Relaxed crystal structures

EuTa2O6 (P4/mmm), relaxed in PBE:
{"group": "P4/mmm", "cell": {"a": 3.963, "c": 8.002}, "sites": [["Eu", "1a", 0, 0, 0], ["Ta", "2h", 0.5, 0.5, 0.2597], ["O", "1c", 0.5, 0.5, 0], ["O", "1d", 0.5, 0.5, 0.5], ["O", "4i", 0, 0.5, 0.2299]]}

SrTiO3 (Pm-3m), no spin, relaxed in PBE:
{"group": "Pm-3m", "cell": {"a": 3.937}, "sites": [["Sr", "1a", 0, 0, 0], ["Ti", "1b", 0.5, 0.5, 0.5], ["O", "3c", 0, 0.5, 0.5]]}

Sr2AlTaO6 (Fm-3m), no spin, relaxed in PBE:
{"group": "Fm-3m", "cell": {"a": 7.854}, "sites": [["Sr", "8c", 0.25, 0.25, 0.25], ["Al", "4a", 0, 0, 0], ["Ta", "4b", 0.5, 0.5, 0.5], ["O", "24e", 0.246, 0, 0]]}

EuYAl2O6 (Pmc21), relaxed in PBE:
{"group": "Pmc2_1", "cell": {"a": 7.509, "b": 5.263, "c": 5.355}, "sites": [["Eu", "2a", 0, 0.7425, 0.036], ["Y", "2b", 0.5, 0.7588, 0.9504], ["Al", "4c", 0.2527, 0.2513, 0], ["O", "2a", 0, 0.8182, 0.4886], ["O", "2b", 0.5, 0.6682, 0.5236], ["O", "4c", 0.216, 0.4568, 0.2954], ["O", "4c", 0.2944, 0.0415, 0.7097]]}

LaEuAl2O6 (R32), relaxed in PBE:
{"group": "R32", "cell": {"a": 5.376, "c": 13.094}, "sites": [["Eu", "3a", 0, 0, 0], ["La", "3b", 0, 0, 0.5], ["Al", "6c", 0, 0, 0.2499], ["O", "9d", 0.5478, 0, 0], ["O", "9e", 0.461, 0, 0.5]]}

CeEuAl2O6 (P4/mmm), relaxed in PBE:
{"group": "P4/mmm", "cell": {"a": 3.766, "c": 7.55}, "sites": [["Eu", "1a", 0, 0, 0], ["Ce", "1b", 0, 0, 0.5], ["Al", "2h", 0.5, 0.5, 0.249], ["O", "1c", 0.5, 0.5, 0], ["O", "1d", 0.5, 0.5, 0.5], ["O", "4i", 0, 0.5, 0.2605]]}

SrBe3O4 (P-62c), no spin, relaxed in PBE:
{"group": "P-62c", "cell": {"a": 4.624, "c": 8.987}, "sites": [["Sr", "2d", "2/3", "1/3", 0.25], ["Be", "2a", 0, 0, 0], ["Be", "4f", "1/3", "2/3", 0.0713], ["O", "2c", "1/3", "2/3", 0.25], ["O", "6g", 0.3342, 0, 0]]}

CeEuAl2O6 (Fm-3m), relaxed in PBE:
{"group": "Fm-3m", "cell": {"a": 7.532}, "sites": [["Eu", "4a", 0, 0, 0], ["Ce", "4b", 0.5, 0.5, 0.5], ["Al", "8c", 0.25, 0.25, 0.25], ["O", "24d", 0, 0.25, 0.25]]}
